Relaxed surfaces of Pd2P3S (Pbcn)

Miller indices refer to the conventional cell with roughly a = 24.9 Å, b = 5.8 Å, c = 5.8 Å. A slab's termination, or an adsorbate's site, needn't be the most stable one. Unless it was free, the lattice is the bulk crystal's, which may come from another functional.

A (100) slab (24 P, 16 Pd and 8 S atoms), relaxed in r2SCAN+rVV10:
48
Lattice="5.7829 0 0 0 5.7998 0 0 0 36.5756" pbc="T T F"
S 0.775 0.872 7.14
S 5.008 3.772 7.14
Pd 4.324 0.206 7.662
Pd 1.459 3.106 7.662
P 3.638 2.396 8.02
P 2.145 5.296 8.02
P 3.613 2.728 10.208
P 2.17 5.628 10.208
Pd 1.45 1.993 10.605
Pd 4.333 4.893 10.605
P 5.065 1.257 10.98
P 0.718 4.157 10.98
P 5.066 1.635 13.155
P 0.717 4.535 13.155
Pd 1.447 0.898 13.545
Pd 4.336 3.798 13.545
P 3.615 0.164 13.922
P 2.168 3.064 13.922
P 3.634 0.513 16.1
P 2.149 3.413 16.1
Pd 4.312 2.698 16.514
Pd 1.471 5.597 16.514
S 0.781 2.04 16.993
S 5.002 4.939 16.993
S 3.672 2.04 19.583
S 2.111 4.939 19.583
Pd 1.421 2.698 20.062
Pd 4.362 5.597 20.062
P 0.742 0.513 20.476
P 5.041 3.413 20.476
P 0.723 0.164 22.654
P 5.06 3.064 22.654
Pd 4.339 0.898 23.031
Pd 1.444 3.798 23.031
P 2.174 1.635 23.421
P 3.609 4.535 23.421
P 2.173 1.257 25.596
P 3.61 4.157 25.596
Pd 4.342 1.993 25.971
Pd 1.441 4.893 25.971
P 0.722 2.728 26.367
P 5.061 5.628 26.367
P 0.746 2.396 28.556
P 5.037 5.296 28.556
Pd 1.432 0.206 28.914
Pd 4.351 3.106 28.914
S 3.667 0.872 29.436
S 2.116 3.772 29.436
